Relaxed structures: Cmcm NaAlF4(010) on P4/nmm WO3(001)

3 cells of NaAlF4(010) on 2 of WO3(001), with [001] along [100]; the film is strained by +1.7% and −2.0% in the plane and +0.1% along its normal. The learned potential PET-MAD placed the film on the substrate, for up to three pairs of terminations. DFT then relaxed up to 6 Å on each side of the interface, with the rest of the substrate held and the rest of the film rigid, and the same atoms of each slab alone.

The interface (18 Al, 72 F, 18 Na, 72 O and 24 W atoms), relaxed in r2SCAN+rVV10:
204
Lattice="5.3025 0 0 0 10.6049 0 0 0 60.48" pbc="T T F"
O 0 2.65 7.174
O 0 7.953 7.174
W 0.006 2.653 8.859
W 0.006 7.955 8.859
O 1.351 1.299 9.134
O 3.949 1.298 9.136
O 1.346 4.006 9.124
O 3.942 3.998 9.124
O 1.351 6.601 9.134
O 3.949 6.601 9.136
O 1.346 9.309 9.124
O 3.942 9.301 9.124
W 2.656 0.001 9.55
W 2.656 5.304 9.55
O 5.3 2.655 11.182
O 5.3 7.958 11.182
O 2.653 5.3 11.268
O 2.653 10.602 11.268
W 0 2.651 12.937
W 0 7.954 12.937
O 1.326 1.326 13.193
O 3.977 1.326 13.193
O 1.326 3.977 13.193
O 3.977 3.977 13.193
O 1.326 6.628 13.193
O 3.977 6.628 13.193
O 1.326 9.279 13.193
O 3.977 9.279 13.193
W 2.651 0 13.45
W 2.651 5.302 13.45
O 0 2.651 15.104
O 0 7.954 15.104
O 2.651 0 15.203
O 2.651 5.302 15.203
W 0 2.651 16.857
W 0 7.954 16.857
O 1.326 1.326 17.114
O 3.977 1.326 17.114
O 1.326 3.977 17.114
O 3.977 3.977 17.114
O 1.326 6.628 17.114
O 3.977 6.628 17.114
O 1.326 9.279 17.114
O 3.977 9.279 17.114
W 2.651 0 17.37
W 2.651 5.302 17.37
O 0 2.651 19.024
O 0 7.954 19.024
O 2.651 0 19.123
O 2.651 5.302 19.123
W 0 2.651 20.777
W 0 7.954 20.777
O 1.326 1.326 21.034
O 3.977 1.326 21.034
O 1.326 3.977 21.034
O 3.977 3.977 21.034
O 1.326 6.628 21.034
O 3.977 6.628 21.034
O 1.326 9.279 21.034
O 3.977 9.279 21.034
W 2.651 0 21.291
W 2.651 5.302 21.291
O 0 2.651 22.945
O 0 7.954 22.945
O 2.651 0 23.044
O 2.651 5.302 23.044
W 0 2.651 24.698
W 0 7.954 24.698
O 1.326 1.326 24.954
O 3.977 1.326 24.954
O 1.326 3.977 24.954
O 3.977 3.977 24.954
O 1.326 6.628 24.954
O 3.977 6.628 24.954
O 1.326 9.279 24.954
O 3.977 9.279 24.954
W 2.651 0 25.239
W 2.651 5.302 25.239
O 5.297 2.651 26.874
O 5.297 7.954 26.903
O 2.651 5.308 26.983
O 2.651 10.6 26.984
W 0.005 2.649 28.598
W 0.005 7.952 28.629
O 1.288 1.346 28.994
O 3.988 1.356 29.007
O 1.29 3.957 28.996
O 3.993 3.953 29.01
O 1.292 6.651 29.037
O 1.293 9.258 29.04
O 3.985 6.661 29.053
O 3.99 9.254 29.056
W 2.659 0.004 29.304
W 2.659 5.293 29.304
O 2.637 0.07 30.988
O 2.637 5.233 30.988
Na 2.584 0.844 33.305
F 1.203 2.636 33.34
F 3.96 2.637 33.338
Na 2.583 4.427 33.3
F 1.191 6.194 33.374
F 3.954 6.213 33.399
F 1.191 9.68 33.372
F 3.955 9.661 33.397
Na 2.563 7.937 33.486
Al 5.232 2.634 34.565
Al 5.235 6.172 34.601
Al 5.235 9.701 34.599
F 5.228 0.866 34.674
F 5.228 4.402 34.678
F 5.258 7.936 34.769
F 1.253 2.633 35.874
F 3.913 2.637 35.876
F 1.272 6.146 35.882
F 3.92 6.161 35.902
F 1.269 9.732 35.884
F 3.922 9.716 35.904
F 2.587 0.871 37.085
Al 2.583 2.635 37.145
F 2.588 4.399 37.084
F 2.577 7.938 37.06
Al 2.585 6.166 37.154
Al 2.585 9.709 37.154
F 1.332 2.634 38.417
F 3.833 2.634 38.419
F 1.332 6.169 38.417
F 3.833 6.169 38.419
F 1.332 9.704 38.417
F 3.833 9.704 38.419
Na 5.234 0.867 38.787
Na 5.234 4.402 38.787
Na 5.234 7.937 38.787
Na 2.582 2.634 40.389
Na 2.582 6.168 40.389
Na 2.582 9.704 40.389
F 1.182 0.864 40.757
F 3.982 0.867 40.76
F 1.182 4.399 40.757
F 3.982 4.402 40.76
F 1.182 7.934 40.757
F 3.982 7.937 40.76
Al 5.234 0.866 42.026
Al 5.234 4.401 42.026
Al 5.234 7.936 42.026
F 5.233 2.634 42.101
F 5.233 6.169 42.101
F 5.233 9.704 42.101
F 1.259 0.867 43.283
F 3.911 0.863 43.287
F 1.259 4.402 43.283
F 3.911 4.399 43.287
F 1.259 7.937 43.283
F 3.911 7.933 43.287
Al 2.583 0.867 44.544
F 2.583 2.635 44.467
Al 2.583 4.402 44.544
F 2.583 6.17 44.467
Al 2.583 7.937 44.544
F 2.583 9.705 44.467
F 1.332 0.867 45.81
F 3.833 0.867 45.813
F 1.332 4.402 45.81
F 3.833 4.402 45.813
F 1.332 7.937 45.81
F 3.833 7.937 45.813
Na 5.234 2.634 46.18
Na 5.234 6.169 46.18
Na 5.234 9.704 46.18
Na 2.582 0.866 47.782
Na 2.582 4.401 47.782
Na 2.582 7.936 47.782
F 1.182 2.632 48.151
F 3.982 2.635 48.154
F 1.182 6.167 48.151
F 3.982 6.17 48.154
F 1.182 9.702 48.151
F 3.982 9.704 48.154
Al 5.235 2.633 49.418
Al 5.235 6.168 49.418
Al 5.235 9.703 49.418
F 5.234 0.866 49.496
F 5.234 4.401 49.496
F 5.234 7.936 49.496
F 1.259 2.633 50.68
F 3.913 2.632 50.686
F 1.259 6.168 50.68
F 3.913 6.167 50.686
F 1.259 9.703 50.68
F 3.913 9.702 50.686
F 2.582 0.864 51.865
F 2.582 4.399 51.865
F 2.582 7.934 51.865
Al 2.583 2.632 51.978
Al 2.583 6.167 51.978
Al 2.583 9.702 51.978
Na 5.233 0.866 53.198
F 1.301 2.632 53.186
F 3.86 2.632 53.193
Na 5.233 4.401 53.198
F 1.301 6.167 53.186
F 3.86 6.167 53.193
Na 5.233 7.935 53.198
F 1.301 9.702 53.186
F 3.86 9.702 53.193

The strained slab of Cmcm NaAlF4(010) alone (18 Al, 72 F and 18 Na atoms), relaxed in r2SCAN+rVV10:
108
Lattice="5.3025 0 0 0 10.6049 0 0 0 33.6" pbc="T T F"
Na 2.574 0.864 6.885
F 1.202 2.631 6.893
F 3.945 2.63 6.898
Na 2.574 4.399 6.885
F 1.202 6.165 6.893
F 3.945 6.165 6.898
Na 2.574 7.934 6.885
F 1.202 9.7 6.893
F 3.945 9.7 6.898
Al 5.227 2.63 8.107
Al 5.227 6.165 8.107
Al 5.227 9.7 8.107
F 5.225 0.863 8.219
F 5.225 4.398 8.219
F 5.225 7.933 8.219
F 1.253 2.631 9.4
F 3.904 2.632 9.406
F 1.253 6.165 9.4
F 3.903 6.166 9.406
F 1.253 9.7 9.4
F 3.904 9.701 9.406
F 2.574 0.864 10.589
F 2.574 4.399 10.59
F 2.574 7.934 10.59
Al 2.576 2.631 10.668
Al 2.576 6.166 10.668
Al 2.576 9.701 10.668
F 1.324 2.631 11.934
F 3.825 2.631 11.937
F 1.324 6.166 11.934
F 3.825 6.166 11.937
F 1.324 9.701 11.934
F 3.825 9.701 11.937
Na 5.226 0.864 12.304
Na 5.226 4.399 12.304
Na 5.226 7.934 12.304
Na 2.575 2.63 13.906
Na 2.575 6.165 13.906
Na 2.575 9.7 13.906
F 1.174 0.861 14.274
F 3.974 0.864 14.277
F 1.174 4.396 14.274
F 3.974 4.399 14.277
F 1.174 7.931 14.274
F 3.974 7.934 14.277
Al 5.226 0.863 15.543
Al 5.226 4.397 15.543
Al 5.226 7.933 15.543
F 5.225 2.63 15.618
F 5.225 6.165 15.618
F 5.225 9.7 15.618
F 1.251 0.864 16.8
F 3.903 0.86 16.804
F 1.251 4.399 16.8
F 3.903 4.395 16.804
F 1.251 7.934 16.8
F 3.903 7.93 16.804
F 2.576 2.631 17.984
F 2.576 6.167 17.984
F 2.576 9.701 17.984
Al 2.576 0.864 18.061
Al 2.576 4.399 18.061
Al 2.576 7.934 18.061
F 1.324 0.864 19.328
F 3.825 0.864 19.33
F 1.324 4.399 19.328
F 3.825 4.399 19.33
F 1.324 7.934 19.328
F 3.825 7.934 19.33
Na 5.226 2.631 19.697
Na 5.226 6.166 19.697
Na 5.226 9.701 19.697
Na 2.575 0.863 21.299
Na 2.575 4.398 21.299
Na 2.575 7.933 21.299
F 1.174 2.629 21.668
F 3.974 2.631 21.671
F 1.174 6.164 21.668
F 3.974 6.166 21.671
F 1.174 9.699 21.668
F 3.974 9.701 21.671
Al 5.227 2.63 22.936
Al 5.227 6.165 22.936
Al 5.227 9.7 22.936
F 5.226 0.863 23.013
F 5.226 4.398 23.013
F 5.226 7.933 23.013
F 1.251 2.63 24.197
F 3.905 2.629 24.203
F 1.251 6.165 24.197
F 3.905 6.164 24.203
F 1.251 9.7 24.197
F 3.905 9.699 24.203
F 2.574 0.861 25.382
F 2.574 4.396 25.382
F 2.574 7.931 25.382
Al 2.575 2.629 25.495
Al 2.575 6.164 25.495
Al 2.575 9.699 25.495
Na 5.225 0.862 26.715
F 1.293 2.629 26.703
F 3.852 2.629 26.711
Na 5.225 4.397 26.715
F 1.293 6.164 26.703
F 3.852 6.164 26.711
Na 5.225 7.932 26.715
F 1.293 9.699 26.703
F 3.852 9.699 26.711
